Relaxed structures: YLuO3/SrZrO3 on BaSn0.5Ti0.5O3(001)

Each layer is strained to the substrate's lattice, and an alloy is one ordered cell. In a superlattice, the layers' middles were held while the interfaces relaxed.

A superlattice of the two layers (Lu13O72Sr11Y13Zr11), relaxed in r2SCAN:
120
Lattice="5.745 0 0 0 5.745 0 0 0 49.4397" pbc="T T T"
O 3.884 0.899 0.24
O 4.823 3.832 0.242
O 0.373 0.09 2.032
Sr 0.008 2.674 2.133
O 2.477 2.985 2.097
Sr 2.858 5.555 2.139
O 4.065 1.176 3.85
O 4.562 4.048 3.858
Zr 2.874 2.861 4.136
Zr 5.738 5.729 4.146
O 1.197 1.659 4.44
O 1.674 4.543 4.45
Sr 2.842 0.168 6.219
O 3.272 2.768 6.218
Sr 0.027 3.035 6.216
O 5.345 5.645 6.209
O 1.196 1.677 7.974
O 1.677 4.55 7.974
Zr 0 0 8.282
Zr 2.873 2.873 8.282
O 4.068 1.195 8.589
O 4.549 4.068 8.589
O 0.402 0.098 10.352
Sr 5.715 2.702 10.352
O 2.471 2.971 10.352
Sr 2.902 5.575 10.352
O 4.068 1.195 12.115
O 4.549 4.068 12.115
Zr 0 0 12.422
Zr 2.873 2.873 12.422
O 1.196 1.677 12.73
O 1.677 4.55 12.73
Sr 2.843 0.17 14.493
O 3.274 2.774 14.493
Sr 0.03 3.043 14.493
O 5.343 5.647 14.493
O 1.673 4.547 16.241
O 1.198 1.674 16.261
Zr 2.868 2.875 16.568
Zr 0.003 5.738 16.57
O 4.076 1.205 16.873
O 4.543 4.072 16.861
O 0.42 0.082 18.638
Sr 5.715 2.677 18.589
O 2.445 3.004 18.641
Sr 2.897 5.586 18.613
O 4.102 1.214 20.287
O 4.608 4.045 20.32
Zr 5.703 0.014 20.726
Zr 2.926 2.91 20.719
O 1.283 1.616 21.072
O 1.755 4.621 21.172
Y 2.758 0.34 22.742
O 3.448 2.551 22.672
O 5.01 5.6 22.696
Sr 0.076 3.102 22.753
O 1.305 1.614 24.137
O 1.936 4.705 24.232
Lu 2.876 2.867 24.838
Lu 0.101 5.722 24.834
O 4.722 3.941 25.387
O 4.109 1.144 25.456
Y 3.026 5.461 26.81
O 0.888 0.438 26.882
Y 5.617 2.562 26.88
O 2.026 3.317 26.856
O 4.605 4.006 28.235
O 3.975 1.113 28.265
Lu 0.009 0.001 28.913
Lu 2.852 2.883 28.908
O 1.06 1.809 29.538
O 1.761 4.652 29.587
Y 2.783 0.293 30.981
O 3.7 2.442 30.966
Y 0.094 3.171 30.987
O 4.906 5.313 30.972
O 1.078 1.797 32.408
O 1.794 4.67 32.408
Lu 0 0 33.03
Lu 2.873 2.873 33.03
O 3.951 1.075 33.653
O 4.667 3.948 33.653
O 0.833 0.432 35.082
Y 5.656 2.578 35.082
O 2.04 3.305 35.082
Y 2.962 5.45 35.082
O 3.951 1.075 36.511
O 4.667 3.948 36.511
Lu 0 0 37.133
Lu 2.873 2.873 37.133
O 1.078 1.797 37.755
O 1.794 4.67 37.755
Y 2.783 0.295 39.184
O 3.705 2.44 39.184
Y 0.089 3.167 39.184
O 4.912 5.313 39.184
O 1.078 1.792 40.605
O 1.78 4.656 40.592
Lu 0.015 0 41.24
Lu 2.854 2.873 41.241
O 3.971 1.094 41.856
O 4.632 3.977 41.877
O 0.875 0.449 43.289
Y 5.609 2.575 43.287
O 2.009 3.318 43.288
Y 3.017 5.448 43.298
O 4.036 1.14 44.662
O 4.638 3.998 44.7
Lu 0.052 0 45.32
Lu 2.851 2.872 45.322
O 1.104 1.785 46.042
O 1.839 4.691 45.983
O 3.685 2.449 47.344
O 4.971 5.347 47.387
Y 2.779 0.304 47.464
Y 0.062 3.142 47.469
O 1.671 4.576 48.843
O 1.108 1.624 48.879
Lu 2.927 2.861 49.397
Zr 5.661 5.702 49.393
